Relaxed structures: amorphous Al0.8Tb0.2O0.91N0.39 on 4H-SiC

The learned potential PET-MAD made the insulator by melting and quenching. DFT then relaxed each cell, the stacks only partly.

A periodic stack with two interfaces, and hydrogen caps where the channel is cut (Al40C120H24N22O54Si120Tb10), relaxed in r2SCAN:
390
Lattice="9.2284 5.328 0 -9.2284 5.328 0 0 0 45.2506" pbc="T T T"
Si -1.526 2.686 0.008
Si -3.082 5.265 0.006
Si -6.156 5.359 0.015
Si 0.02 10.642 0
Si 1.543 8.001 0.057
Si 4.583 7.997 0.116
C -3.079 7.099 0.479
C -3.082 1.787 0.624
C 0.01 1.779 0.602
C 3.072 1.79 0.59
C 1.531 4.409 0.601
C 7.685 4.441 0.634
C -1.532 4.452 0.635
C 4.618 4.45 0.587
C 0.007 7.093 0.633
C -7.67 4.447 0.651
C -4.628 4.455 0.667
C 3.063 7.105 0.674
Si 0.005 1.779 2.495
Si 3.072 1.782 2.494
Si -7.686 4.442 2.525
Si -4.618 4.445 2.538
Si -1.533 4.441 2.519
Si 1.536 4.426 2.493
Si 4.617 4.441 2.487
Si 7.685 4.44 2.506
Si -3.078 7.105 2.471
Si 0.003 7.101 2.519
Si 3.073 7.102 2.539
Si 6.152 7.1 2.513
C -1.538 0.888 3.142
C 1.538 0.888 3.142
C -6.152 3.552 3.142
C -3.076 3.552 3.142
C 0 3.552 3.142
C 3.076 3.552 3.142
C 6.152 3.552 3.142
C -4.614 6.216 3.142
C -1.538 6.216 3.142
C 1.538 6.216 3.142
C 4.614 6.216 3.142
C 0 8.88 3.142
Si -1.538 0.888 5.036
Si 1.538 0.888 5.036
Si -6.152 3.552 5.036
Si -3.076 3.552 5.036
Si 0 3.552 5.036
Si 3.076 3.552 5.036
Si 6.152 3.552 5.036
Si -4.614 6.216 5.036
Si -1.538 6.216 5.036
Si 1.538 6.216 5.036
Si 4.614 6.216 5.036
Si 0 8.88 5.036
C -3.076 1.776 5.666
C 0 1.776 5.666
C 3.076 1.776 5.666
C -7.69 4.44 5.666
C -4.614 4.44 5.666
C -1.538 4.44 5.666
C 1.538 4.44 5.666
C 4.614 4.44 5.666
C 7.69 4.44 5.666
C -3.076 7.104 5.666
C 0 7.104 5.666
C 3.076 7.104 5.666
Si -3.076 1.776 7.554
Si 0 1.776 7.554
Si 3.076 1.776 7.554
Si -7.69 4.44 7.554
Si -4.614 4.44 7.554
Si -1.538 4.44 7.554
Si 1.538 4.44 7.554
Si 4.614 4.44 7.554
Si 7.69 4.44 7.554
Si -3.076 7.104 7.554
Si 0 7.104 7.554
Si 3.076 7.104 7.554
C 0 0 8.178
C -4.614 2.664 8.178
C -1.538 2.664 8.178
C 1.538 2.664 8.178
C 4.614 2.664 8.178
C -6.152 5.328 8.178
C -3.076 5.328 8.178
C 0 5.328 8.178
C 3.076 5.328 8.178
C 6.152 5.328 8.178
C -1.538 7.992 8.178
C 1.538 7.992 8.178
Si 0 0 10.071
Si -4.614 2.664 10.071
Si -1.538 2.664 10.071
Si 1.538 2.664 10.071
Si 4.614 2.664 10.071
Si -6.152 5.328 10.071
Si -3.076 5.328 10.071
Si 0 5.328 10.071
Si 3.076 5.328 10.071
Si 6.152 5.328 10.071
Si -1.538 7.992 10.071
Si 1.538 7.992 10.071
C -3.076 1.776 10.702
C 0 1.776 10.702
C 3.076 1.776 10.702
C -7.69 4.44 10.702
C -4.614 4.44 10.702
C -1.538 4.44 10.702
C 1.538 4.44 10.702
C 4.614 4.44 10.702
C 7.69 4.44 10.702
C -3.076 7.104 10.702
C 0 7.104 10.702
C 3.076 7.104 10.702
H -3.076 1.776 11.772
H 0 1.776 11.772
H 3.076 1.776 11.772
H -7.69 4.44 11.772
H -4.614 4.44 11.772
H -1.538 4.44 11.772
H 1.538 4.44 11.772
H 4.614 4.44 11.772
H 7.69 4.44 11.772
H -3.076 7.104 11.772
H 0 7.104 11.772
H 3.076 7.104 11.772
H -3.076 1.776 15.632
H 0 1.776 15.632
H 3.076 1.776 15.632
H -7.69 4.44 15.632
H -4.614 4.44 15.632
H -1.538 4.44 15.632
H 1.538 4.44 15.632
H 4.614 4.44 15.632
H 7.69 4.44 15.632
H -3.076 7.104 15.632
H 0 7.104 15.632
H 3.076 7.104 15.632
C -3.076 1.776 16.702
C 0 1.776 16.702
C 3.076 1.776 16.702
C -7.69 4.44 16.702
C -4.614 4.44 16.702
C -1.538 4.44 16.702
C 1.538 4.44 16.702
C 4.614 4.44 16.702
C 7.69 4.44 16.702
C -3.076 7.104 16.702
C 0 7.104 16.702
C 3.076 7.104 16.702
Si 0 0 17.333
Si -4.614 2.664 17.333
Si -1.538 2.664 17.333
Si 1.538 2.664 17.333
Si 4.614 2.664 17.333
Si -6.152 5.328 17.333
Si -3.076 5.328 17.333
Si 0 5.328 17.333
Si 3.076 5.328 17.333
Si 6.152 5.328 17.333
Si -1.538 7.992 17.333
Si 1.538 7.992 17.333
C 0 0 19.227
C -4.614 2.664 19.227
C -1.538 2.664 19.227
C 1.538 2.664 19.227
C 4.614 2.664 19.227
C -6.152 5.328 19.227
C -3.076 5.328 19.227
C 0 5.328 19.227
C 3.076 5.328 19.227
C 6.152 5.328 19.227
C -1.538 7.992 19.227
C 1.538 7.992 19.227
Si -3.076 1.776 19.85
Si 0 1.776 19.85
Si 3.076 1.776 19.85
Si -7.69 4.44 19.85
Si -4.614 4.44 19.85
Si -1.538 4.44 19.85
Si 1.538 4.44 19.85
Si 4.614 4.44 19.85
Si 7.69 4.44 19.85
Si -3.076 7.104 19.85
Si 0 7.104 19.85
Si 3.076 7.104 19.85
C -3.076 1.776 21.738
C 0 1.776 21.738
C 3.076 1.776 21.738
C -7.69 4.44 21.738
C -4.614 4.44 21.738
C -1.538 4.44 21.738
C 1.538 4.44 21.738
C 4.614 4.44 21.738
C 7.69 4.44 21.738
C -3.076 7.104 21.738
C 0 7.104 21.738
C 3.076 7.104 21.738
Si -1.538 0.888 22.369
Si 1.538 0.888 22.369
Si -6.152 3.552 22.369
Si -3.076 3.552 22.369
Si 0 3.552 22.369
Si 3.076 3.552 22.369
Si 6.152 3.552 22.369
Si -4.614 6.216 22.369
Si -1.538 6.216 22.369
Si 1.538 6.216 22.369
Si 4.614 6.216 22.369
Si 0 8.88 22.369
C -1.538 0.888 24.262
C 1.538 0.888 24.262
C -6.152 3.552 24.262
C -3.076 3.552 24.262
C 0 3.552 24.262
C 3.076 3.552 24.262
C 6.152 3.552 24.262
C -4.614 6.216 24.262
C -1.538 6.216 24.262
C 1.538 6.216 24.262
C 4.614 6.216 24.262
C 0 8.88 24.262
Si -0.005 1.778 24.913
Si 3.073 1.778 24.901
Si -4.611 4.44 24.894
Si -1.525 4.431 24.884
Si 1.534 4.441 24.903
Si 4.609 4.431 24.886
Si -3.079 7.105 24.888
Si -0.002 7.102 24.89
Si 3.081 7.101 24.903
Si 6.148 7.103 24.889
Si -1.533 9.767 24.899
Si 1.539 9.767 24.881
C 1.548 9.759 26.749
C -0.018 1.775 26.824
C 3.06 1.777 26.809
C -1.501 4.417 26.76
C 1.536 4.439 26.805
C 4.6 4.407 26.79
C 7.694 4.443 26.809
C -4.596 4.453 26.796
C -3.081 7.108 26.796
C -0.009 7.102 26.761
C 3.086 7.095 26.803
C 6.127 7.093 26.767
Si -3.011 5.322 27.326
Si 6.128 5.323 27.349
Si -1.582 2.65 27.441
Si -4.62 2.672 27.448
Si -9.191 5.317 27.41
Si -6.168 5.316 27.384
Si 0.022 5.339 27.434
Si 3.067 5.319 27.402
Si -4.63 7.96 27.419
Si -1.527 7.993 27.421
Si 1.53 7.983 27.389
Si 1.51 2.669 27.466
O 6.019 5.244 29.006
O -9.116 5.276 29.05
O -2.72 5.281 28.987
O -6.224 5.357 29.024
O 1.529 7.981 28.986
O -1.842 2.641 29.077
O 1.487 2.706 29.073
O -4.537 2.832 29.073
O 3.17 5.201 29.058
O 0.004 5.456 29.088
O -1.576 7.866 29.058
O -4.665 7.953 29.177
Al -1.376 6.289 29.809
Al -3.245 3.717 29.856
Al 4.808 4.332 29.949
Al -5.365 6.409 30.149
Tb 7.785 5.843 30.373
Al 2.304 5.562 30.623
Tb 1.64 9.293 30.591
Al 1.323 2.609 30.788
O -4.305 5.145 30.828
O 3.854 4.909 31.31
N 2.691 1.573 31.439
O -0.265 2.097 31.405
O 6.145 4.242 31.388
O 2.048 7.113 31.422
O -0.399 9.433 31.444
O -2.62 3.516 31.538
O 1.327 4.281 31.51
N -1.742 6.562 31.623
Al -1.774 8.412 31.753
Al -3.075 5.285 32.117
Al -1.157 3.131 32.504
Al 4.848 4.741 32.8
Al -5.832 6.995 33.093
Al 2.243 7.148 33.186
O 4.564 3.07 33.371
O -1.745 4.736 33.458
N -4.327 5.832 33.517
Al -1.033 6.411 33.618
O -1.899 8.239 33.607
N 2.597 8.905 33.601
Tb 1.828 4.269 33.672
N 3.51 5.858 33.749
O 0.707 6.29 33.775
Al -5.002 4.196 33.871
O 6.137 5.433 34.081
N -0.738 2.586 34.191
Al -3.486 7.31 34.397
N 2.18 2.088 34.529
O 0.122 10.341 34.524
O -3.801 3.074 34.568
Al 7.615 4.458 34.586
Al 4.813 6.578 34.827
Al 0.413 1.451 34.991
Al -2.018 3.614 34.965
Al 1.692 9.509 35.091
O -2.004 6.454 35.303
O -4.384 7.669 35.891
Al -6.042 7.056 36.046
O 1.218 8.123 36.07
N -6.395 5.189 36.3
N -1.777 9.174 36.308
N 4.304 6.842 36.558
N -2.061 3.915 36.785
N 0.076 1.197 36.855
Al -0.309 8.143 36.873
Tb -4.633 3.758 37.115
Al -1.848 5.751 37.051
Al -3.246 8.287 37.117
Al 8.127 5.201 37.537
O -0.273 6.501 37.59
O 2.578 2.221 37.716
Al -7.555 5.917 37.694
Tb 2.261 6.618 37.672
Al -1.118 2.514 37.814
Al 5.268 6.02 37.863
O 5.198 4.257 37.976
N -2.982 6.78 38.237
N 6.998 6.402 38.311
O -0.248 9.15 38.356
O 2.582 8.366 38.837
O 2.373 4.738 38.872
Al 1.645 3.072 39.054
O -0.084 3.178 39.084
O -4.166 4.2 39.139
O 4.457 6.689 39.304
O -7.601 5.629 39.37
Tb 4.566 3.014 39.769
Al -3.544 5.68 39.83
Tb -0.985 7.458 39.82
Al 1.669 9.38 40.04
Al -4.956 2.939 40.118
Tb 6.357 5.89 40.526
Al 2.59 4.897 40.66
O -2.615 8.686 40.67
O -2.014 5.729 40.76
N 2.249 3.034 40.857
N -4.72 6.524 41.021
O 0.327 8.793 41.078
O -6.183 3.658 41.21
O 4.314 4.845 41.153
O 1.322 5.939 41.203
O -1.044 1.341 41.34
O -3.594 2.699 41.297
Tb 0.049 3.252 41.794
Al 3.113 1.964 42.289
Tb -2.993 6.969 42.444
Al 0.077 8.948 42.823
Al -3.17 3.323 42.875
Al -6.188 3.67 42.938
Al 4.544 4.649 42.933
Al 1.524 6.215 42.922
Al -1.414 0.888 43.005
N 4.448 2.804 43.402
N 6.174 5.391 43.419
O 1.597 2.505 43.455
N -1.581 2.675 43.541
N 3.032 5.438 43.546
N 1.566 8.018 43.538
O -3.113 5.019 43.591
O -6.137 5.33 43.582
O 0.107 5.327 43.583
O -1.294 8.02 43.565
N -0.01 10.574 43.567
O -4.736 2.878 43.685
Si 1.539 2.636 45.129
Si 4.565 2.696 45.137
Si 0.006 5.308 45.241
Si 3.055 5.339 45.236
Si 6.16 5.339 45.169
Si -1.491 8.014 45.237

A periodic stack with two interfaces, and hydrogen caps where the channel is cut (Al40C120H24N22O54Si120Tb10), relaxed in r2SCAN:
390
Lattice="9.2284 5.328 0 -9.2284 5.328 0 0 0 45.5214" pbc="T T T"
Si 1.545 2.688 -0.003
Si -0.029 5.323 0.033
Si 3.04 5.318 0.036
Si 4.575 7.991 0.049
Si -1.554 7.962 0.073
Si -1.55 2.696 0.276
C -0.005 1.753 0.539
C 3.074 1.804 0.599
C -4.662 4.444 0.584
C 1.515 4.433 0.647
C 4.602 4.456 0.603
C -3.096 7.072 0.624
C -0.001 7.095 0.632
C 6.151 7.082 0.585
C -1.537 9.759 0.625
C 1.514 9.775 0.598
C -1.543 4.45 0.699
C 3.058 7.086 0.657
Si 0.005 1.765 2.514
Si 3.082 1.782 2.488
Si -4.632 4.449 2.479
Si 1.538 4.438 2.525
Si 4.615 4.441 2.497
Si -3.085 7.093 2.493
Si 0.003 7.103 2.508
Si 3.067 7.104 2.519
Si 6.151 7.096 2.532
Si -1.532 9.764 2.502
Si 1.531 9.766 2.476
Si -1.538 4.448 2.56
C -1.538 0.888 3.142
C 1.538 0.888 3.142
C -6.152 3.552 3.142
C -3.076 3.552 3.142
C 0 3.552 3.142
C 3.076 3.552 3.142
C 6.152 3.552 3.142
C -4.614 6.216 3.142
C -1.538 6.216 3.142
C 1.538 6.216 3.142
C 4.614 6.216 3.142
C 0 8.88 3.142
Si -1.538 0.888 5.036
Si 1.538 0.888 5.036
Si -6.152 3.552 5.036
Si -3.076 3.552 5.036
Si 0 3.552 5.036
Si 3.076 3.552 5.036
Si 6.152 3.552 5.036
Si -4.614 6.216 5.036
Si -1.538 6.216 5.036
Si 1.538 6.216 5.036
Si 4.614 6.216 5.036
Si 0 8.88 5.036
C -3.076 1.776 5.666
C 0 1.776 5.666
C 3.076 1.776 5.666
C -7.69 4.44 5.666
C -4.614 4.44 5.666
C -1.538 4.44 5.666
C 1.538 4.44 5.666
C 4.614 4.44 5.666
C 7.69 4.44 5.666
C -3.076 7.104 5.666
C 0 7.104 5.666
C 3.076 7.104 5.666
Si -3.076 1.776 7.554
Si 0 1.776 7.554
Si 3.076 1.776 7.554
Si -7.69 4.44 7.554
Si -4.614 4.44 7.554
Si -1.538 4.44 7.554
Si 1.538 4.44 7.554
Si 4.614 4.44 7.554
Si 7.69 4.44 7.554
Si -3.076 7.104 7.554
Si 0 7.104 7.554
Si 3.076 7.104 7.554
C 0 0 8.178
C -4.614 2.664 8.178
C -1.538 2.664 8.178
C 1.538 2.664 8.178
C 4.614 2.664 8.178
C -6.152 5.328 8.178
C -3.076 5.328 8.178
C 0 5.328 8.178
C 3.076 5.328 8.178
C 6.152 5.328 8.178
C -1.538 7.992 8.178
C 1.538 7.992 8.178
Si 0 0 10.071
Si -4.614 2.664 10.071
Si -1.538 2.664 10.071
Si 1.538 2.664 10.071
Si 4.614 2.664 10.071
Si -6.152 5.328 10.071
Si -3.076 5.328 10.071
Si 0 5.328 10.071
Si 3.076 5.328 10.071
Si 6.152 5.328 10.071
Si -1.538 7.992 10.071
Si 1.538 7.992 10.071
C -3.076 1.776 10.702
C 0 1.776 10.702
C 3.076 1.776 10.702
C -7.69 4.44 10.702
C -4.614 4.44 10.702
C -1.538 4.44 10.702
C 1.538 4.44 10.702
C 4.614 4.44 10.702
C 7.69 4.44 10.702
C -3.076 7.104 10.702
C 0 7.104 10.702
C 3.076 7.104 10.702
H -3.076 1.776 11.772
H 0 1.776 11.772
H 3.076 1.776 11.772
H -7.69 4.44 11.772
H -4.614 4.44 11.772
H -1.538 4.44 11.772
H 1.538 4.44 11.772
H 4.614 4.44 11.772
H 7.69 4.44 11.772
H -3.076 7.104 11.772
H 0 7.104 11.772
H 3.076 7.104 11.772
H -3.076 1.776 15.632
H 0 1.776 15.632
H 3.076 1.776 15.632
H -7.69 4.44 15.632
H -4.614 4.44 15.632
H -1.538 4.44 15.632
H 1.538 4.44 15.632
H 4.614 4.44 15.632
H 7.69 4.44 15.632
H -3.076 7.104 15.632
H 0 7.104 15.632
H 3.076 7.104 15.632
C -3.076 1.776 16.702
C 0 1.776 16.702
C 3.076 1.776 16.702
C -7.69 4.44 16.702
C -4.614 4.44 16.702
C -1.538 4.44 16.702
C 1.538 4.44 16.702
C 4.614 4.44 16.702
C 7.69 4.44 16.702
C -3.076 7.104 16.702
C 0 7.104 16.702
C 3.076 7.104 16.702
Si 0 0 17.333
Si -4.614 2.664 17.333
Si -1.538 2.664 17.333
Si 1.538 2.664 17.333
Si 4.614 2.664 17.333
Si -6.152 5.328 17.333
Si -3.076 5.328 17.333
Si 0 5.328 17.333
Si 3.076 5.328 17.333
Si 6.152 5.328 17.333
Si -1.538 7.992 17.333
Si 1.538 7.992 17.333
C 0 0 19.227
C -4.614 2.664 19.227
C -1.538 2.664 19.227
C 1.538 2.664 19.227
C 4.614 2.664 19.227
C -6.152 5.328 19.227
C -3.076 5.328 19.227
C 0 5.328 19.227
C 3.076 5.328 19.227
C 6.152 5.328 19.227
C -1.538 7.992 19.227
C 1.538 7.992 19.227
Si -3.076 1.776 19.85
Si 0 1.776 19.85
Si 3.076 1.776 19.85
Si -7.69 4.44 19.85
Si -4.614 4.44 19.85
Si -1.538 4.44 19.85
Si 1.538 4.44 19.85
Si 4.614 4.44 19.85
Si 7.69 4.44 19.85
Si -3.076 7.104 19.85
Si 0 7.104 19.85
Si 3.076 7.104 19.85
C -3.076 1.776 21.738
C 0 1.776 21.738
C 3.076 1.776 21.738
C -7.69 4.44 21.738
C -4.614 4.44 21.738
C -1.538 4.44 21.738
C 1.538 4.44 21.738
C 4.614 4.44 21.738
C 7.69 4.44 21.738
C -3.076 7.104 21.738
C 0 7.104 21.738
C 3.076 7.104 21.738
Si -1.538 0.888 22.369
Si 1.538 0.888 22.369
Si -6.152 3.552 22.369
Si -3.076 3.552 22.369
Si 0 3.552 22.369
Si 3.076 3.552 22.369
Si 6.152 3.552 22.369
Si -4.614 6.216 22.369
Si -1.538 6.216 22.369
Si 1.538 6.216 22.369
Si 4.614 6.216 22.369
Si 0 8.88 22.369
C -1.538 0.888 24.262
C 1.538 0.888 24.262
C -6.152 3.552 24.262
C -3.076 3.552 24.262
C 0 3.552 24.262
C 3.076 3.552 24.262
C 6.152 3.552 24.262
C -4.614 6.216 24.262
C -1.538 6.216 24.262
C 1.538 6.216 24.262
C 4.614 6.216 24.262
C 0 8.88 24.262
Si -3.069 1.783 24.893
Si 0.001 1.775 24.891
Si -7.678 4.438 24.903
Si -4.615 4.439 24.894
Si -1.541 4.426 24.881
Si 1.539 4.435 24.894
Si 4.614 4.444 24.881
Si -6.148 7.101 24.884
Si -3.079 7.101 24.877
Si -0.004 7.109 24.9
Si 3.082 7.108 24.892
Si -1.535 9.768 24.883
C -3.048 1.797 26.776
C 0.026 1.763 26.792
C -7.652 4.438 26.809
C -4.602 4.447 26.777
C -1.535 4.411 26.759
C 1.539 4.432 26.806
C 4.62 4.452 26.755
C -6.132 7.106 26.777
C -3.081 7.093 26.772
C -0.013 7.112 26.839
C 3.09 7.115 26.785
C -1.524 9.772 26.759
Si 4.621 2.689 27.338
Si -4.573 2.685 27.416
Si 1.572 2.65 27.374
Si -3.059 5.309 27.374
Si -0.025 5.298 27.387
Si 3.084 5.327 27.408
Si 6.166 5.358 27.407
Si -1.586 8.021 27.38
Si 1.549 8 27.395
Si 0.027 10.62 27.396
Si -1.502 2.639 27.452
Si -6.101 5.341 27.503
O 4.622 2.774 29.031
O -2.995 5.178 29.034
O -0.239 5.245 29.005
O -9.094 5.335 29.03
O 3.02 5.452 29.031
O -1.815 8.089 29.048
O 1.635 2.472 29.067
N 6.163 5.387 29.08
O 1.602 7.925 29.1
N -4.558 2.692 29.171
N -5.918 5.451 29.219
N -1.401 2.574 29.263
Al 3.142 7.057 29.668
Al 0.168 1.605 29.767
Al 6.031 3.756 29.807
Al 3.25 1.895 29.912
Al 6.171 7.016 29.942
Al -1.583 4.345 30.024
Al -4.437 4.458 30.089
Tb -0.338 7.091 30.357
Tb -7.359 4.327 31.034
O -3.018 3.917 31.116
O 0.755 1.076 31.329
O 2.952 7.421 31.326
O 6.016 3.703 31.519
N -0.912 5.223 31.536
O -5.324 4.874 31.629
O 5.951 6.565 31.615
N 3.383 2.312 31.676
O -0.048 8.716 31.729
Al 4.471 3.64 32.427
Al 4.33 6.856 32.38
Al -2.421 4.679 32.649
Al 0.481 5.04 32.668
Al -5.087 6.236 32.731
Al 1.59 1.879 32.764
Tb 7.66 5.208 32.823
O 3.851 5.221 32.882
O 1.029 3.498 33.09
O -3.355 6.113 33.224
Al 0.155 8.08 33.447
N 0.616 6.378 33.749
N 4.508 7.999 33.734
O 1.611 9.136 33.718
O -6.461 6.281 33.828
O 0.336 1.109 33.932
O -1.997 3.653 34.04
O 4.867 3.1 34.059
N -1.419 8.659 34.174
O 6.822 6.242 34.49
Al -2.882 7.52 34.463
Al 3.081 8.511 34.63
Al -3.235 2.488 34.656
Al -7.713 5.33 34.872
Tb 0 3.198 35.197
Tb 3.862 5.091 35.194
Al 1.026 6.246 35.542
O 2.602 7.139 35.647
O -6.199 4.545 35.782
N 1.663 4.571 35.936
Al -0.969 8.897 36.036
O -2.872 6.735 36.071
Al 7.027 5.993 36.263
N 0.367 10.163 36.272
O 5.563 7.127 36.383
N -0.066 7.322 36.568
O 4.004 3.484 36.709
O -0.978 1.906 36.823
N 6.778 4.331 36.815
O 1.74 1.867 36.91
O -1.29 4.596 36.883
Tb -4.947 6.383 36.909
Al 2.317 3.514 37.295
Tb 1.78 8.529 37.34
Al -1.403 6.337 37.353
Al 0.4 0.834 37.5
Al 5.379 3.855 37.859
Al -1.422 3.296 38
Al 5.06 7.06 38.148
O -4.334 4.891 38.268
O 4.871 5.359 38.644
O -3.994 7.625 38.623
N 3.437 7.675 38.681
O -2.667 2.35 38.87
O -7.073 4.831 38.92
O 2.451 3.715 39.012
O -0.29 0.619 39.146
Al -5.485 4.027 39.332
N -1.174 6.591 39.302
N -0.33 3.384 39.445
Tb 3.082 5.786 39.987
Al -1.306 1.897 40.098
Tb -3.47 6.083 40.074
Al -8.191 5.313 40.212
Al 1.349 3.092 40.284
Al -0.429 5.067 40.374
Al -1.057 8.005 40.67
O -4.779 4.437 40.851
O 0.463 9.137 40.992
N 1.485 1.458 41.181
N 1.263 4.695 41.267
O -1.868 4.825 41.37
O 3.788 6.902 41.626
O -1.957 9.394 41.687
N -1.928 1.764 41.753
O -2.95 7.169 41.864
O -0.39 7.031 41.991
Tb -3.482 3.341 42.239
Al 7.589 5.591 42.619
Al -1.748 6.006 42.751
Al 0.249 8.591 42.8
Al 1.51 1.076 42.946
Al -3.013 8.561 42.949
Al 1.348 4.498 43.049
Al 3.087 7.061 43.163
N -0.001 10.57 43.599
O 1.465 2.785 43.832
N -2.897 5.028 43.809
O 6.288 5.096 43.831
O -6.419 5.612 43.845
N 1.639 7.963 43.78
O 4.77 2.839 43.874
O -0.046 5.19 43.917
O 2.799 5.356 43.882
O -1.54 7.984 43.949
O 4.524 7.775 43.964
Si -3.097 5.273 45.427
Si -6.207 5.365 45.426
Si -0.014 10.594 45.369
Si 6.161 5.271 45.474
Si -4.598 8 45.467
Si 1.543 7.999 45.463
